Relaxed structures: amorphous Hf72Nb28 oxide

A learned potential made each cell by melting and quenching, and DFT then relaxed it at 0 K.

A cell of the glass, with its volume free (Hf23Nb8O66), relaxed in r2SCAN+rVV10:
97
Lattice="10.9177 0 0 0 10.9177 0 0 0 10.9177" pbc="T T T"
O 7.432 2.508 0.099
Hf 8.972 3.816 0.087
O 5.228 4.533 0.084
Hf 7.057 8.555 0.237
Hf 1.671 0.053 0.326
O 9.73 5.801 0.331
O 2.253 4.375 0.728
O 10.726 10.675 0.763
Nb 3.43 8.46 0.859
O 5.109 1.842 1.036
O 2.925 6.709 1.102
O 8.859 8.451 1.062
O 3.531 10.584 1.255
Hf 0.846 3.061 1.405
O 7.701 4.651 1.62
O 9.805 3.129 1.895
O 1.587 1.369 2.035
Hf 5.749 3.804 1.958
Hf 8.64 6.493 1.954
O 6.838 7.457 2.134
O 1.609 8.984 2.089
Hf 10.481 9.236 2.091
O 3.742 3.268 2.364
Nb 2.956 5.197 2.445
O 10.414 7.219 2.617
Hf 3.529 1.162 2.726
O 4.911 5.592 2.673
O 4.115 8.43 2.691
O 1.048 4.464 2.954
O 6.758 3.064 3.471
Hf 8.642 3.517 3.485
O 5.275 0.799 3.618
O 2.213 6.572 3.571
O 9.128 5.44 3.694
Hf 5.559 7.474 3.704
O 9.848 9.967 3.753
Hf 2.478 8.578 4.015
Hf 0.25 6.101 4.119
O 6.439 9.256 4.086
O 2.595 10.577 4.076
O 3.406 4.597 4.389
O 2.781 2.042 4.601
O 9.552 2.166 4.557
O 0.701 8.072 4.892
Nb 5.967 10.801 5.037
O 6.421 6.376 5.235
O 4.085 8.131 5.285
O 8.585 8.009 5.521
Hf 10.104 9.342 5.668
Nb 3.175 3.499 5.763
O 10.688 5.183 5.805
Hf 2.172 0.482 5.902
O 0.178 0.316 5.998
O 7.066 1.139 5.979
O 4.421 10.785 6.075
Hf 9.222 1.488 6.315
O 4.872 3.108 6.298
O 8.124 3.422 6.573
Nb 7.223 7.34 6.559
O 6.478 9.205 6.642
O 2.37 5.113 6.661
O 8.826 10.493 6.951
O 2.18 2.129 7.111
O 2.427 9.853 7.192
Hf 9.6 4.594 7.317
Hf 4.321 8.926 7.276
O 10.706 8.504 7.381
Hf 6.394 2.841 7.51
O 10.335 2.653 7.627
O 8.507 6.423 7.667
O 5.565 7.28 7.924
O 2.605 7.599 8.183
Nb 2.012 5.779 8.292
Hf 7.251 10.219 8.299
O 6.286 4.593 8.357
O 0.1 5.844 8.541
O 7.288 1.333 8.631
Hf 1.117 9.09 8.614
O 5.244 10.121 8.615
Hf 0.96 2.141 8.838
O 1.97 3.901 8.982
O 0.908 0.149 9.189
O 4.958 2.335 9.211
O 8.905 4.616 9.229
O 8.075 8.631 9.248
O 3.671 5.518 9.341
Hf 5.659 6.001 9.532
Nb 9.384 6.833 9.561
O 10.72 7.989 9.955
Hf 3.554 3.592 10.245
Nb 6.117 1.362 10.45
O 2.29 9.16 10.394
O 2.314 1.911 10.518
O 10.76 2.895 10.494
O 7.428 6.626 10.464
O 6.842 10.526 10.669
O 5.066 7.994 10.85

A cell of the glass, with its volume free (Hf23Nb8O66), relaxed in r2SCAN+rVV10:
97
Lattice="10.5603 0 0 0 10.5603 0 0 0 10.5603" pbc="T T T"
O 9.325 3.02 0.098
O 6.682 9.79 0.25
Hf 0.457 1.876 0.423
O 6.544 5.822 0.424
Hf 10.15 6.887 0.376
O 2.722 8.553 0.589
Hf 2.326 5 0.659
O 4.483 4.29 0.931
O 8.415 7.915 0.909
Hf 4.602 9.667 0.877
O 4.277 1.325 0.969
Hf 8.5 9.944 1.05
O 5.302 7.778 1.19
O 0.312 8.703 1.234
O 7.703 1.364 1.495
O 9.185 5.287 1.522
O 1.513 0.737 1.666
O 1.053 6.287 1.701
Nb 8.46 2.995 1.93
Hf 5.363 5.918 2.099
O 3.337 6.334 2.225
O 10.296 2.406 2.398
Hf 4.096 2.739 2.361
O 2.284 3.854 2.42
O 7.011 4.137 2.397
Hf 1.886 8.041 2.388
O 5.828 9.991 2.718
O 3.416 9.391 2.833
Nb 8.619 6.098 3.097
O 6.957 6.764 3.065
O 8.567 9.997 3.06
O 5.688 2.067 3.338
Hf 1.042 1.265 3.585
O 4.674 4.494 3.585
Nb 6.975 0.598 3.716
O 9.736 7.485 3.651
O 8.097 2.204 3.814
O 2.954 1.821 4.041
Hf 2.503 5.171 3.961
O 0.643 9.952 4.084
O 8.657 4.627 4.255
Nb 4.577 9.346 4.349
O 2.197 7.221 4.367
Hf 6.61 3.707 4.506
O 0.695 4.775 4.639
O 5.333 7.759 4.676
Hf 9.533 9.105 4.801
O 5.57 0.219 5.074
O 0.065 2.068 5.341
O 6.527 5.435 5.436
O 7.978 10.384 5.367
O 3.067 4.175 5.679
Hf 9.841 3.939 5.77
O 5.393 2.673 5.863
Hf 3.473 2.176 6.041
O 3.468 9.314 5.955
O 7.889 3.2 6.227
Hf 2.09 7.759 6.334
O 8.088 7.94 6.267
O 0.127 8.14 6.266
O 1.953 0.804 6.421
Hf 5.977 6.858 6.546
O 3.93 6.771 6.776
O 5.816 9.069 7.089
O 9.72 10.436 7.145
O 9.521 5.415 7.184
Nb 7.535 9.884 7.244
Nb 0.384 1.242 7.258
O 1.612 6.025 7.285
Nb 3.177 5.016 7.536
Hf 6.479 2.776 7.578
O 5.13 4.615 7.553
O 4.289 0.936 7.672
Hf 9.449 7.367 7.74
O 10.266 3.004 7.759
O 2.828 3.073 7.863
O 7.143 0.92 8.018
Nb 4.061 9.616 8.025
O 2.299 8.871 8.15
O 6.253 6.607 8.548
O 8.119 8.777 8.687
O 7.424 4.013 8.905
O 1.216 1.013 9.083
Hf 9.399 4.414 9.061
O 0.182 8.026 9.269
O 5.262 2.77 9.352
O 3.451 5.387 9.449
O 8.801 6.323 9.448
O 4.959 8.744 9.418
Hf 3.503 1.896 9.552
Hf 5.562 4.8 9.599
O 3.335 10.46 9.774
O 0.546 5.166 10.046
Hf 1.305 9.523 10.052
Hf 6.752 7.728 10.184
O 9.991 0.167 10.522
O 2.118 3.016 10.555
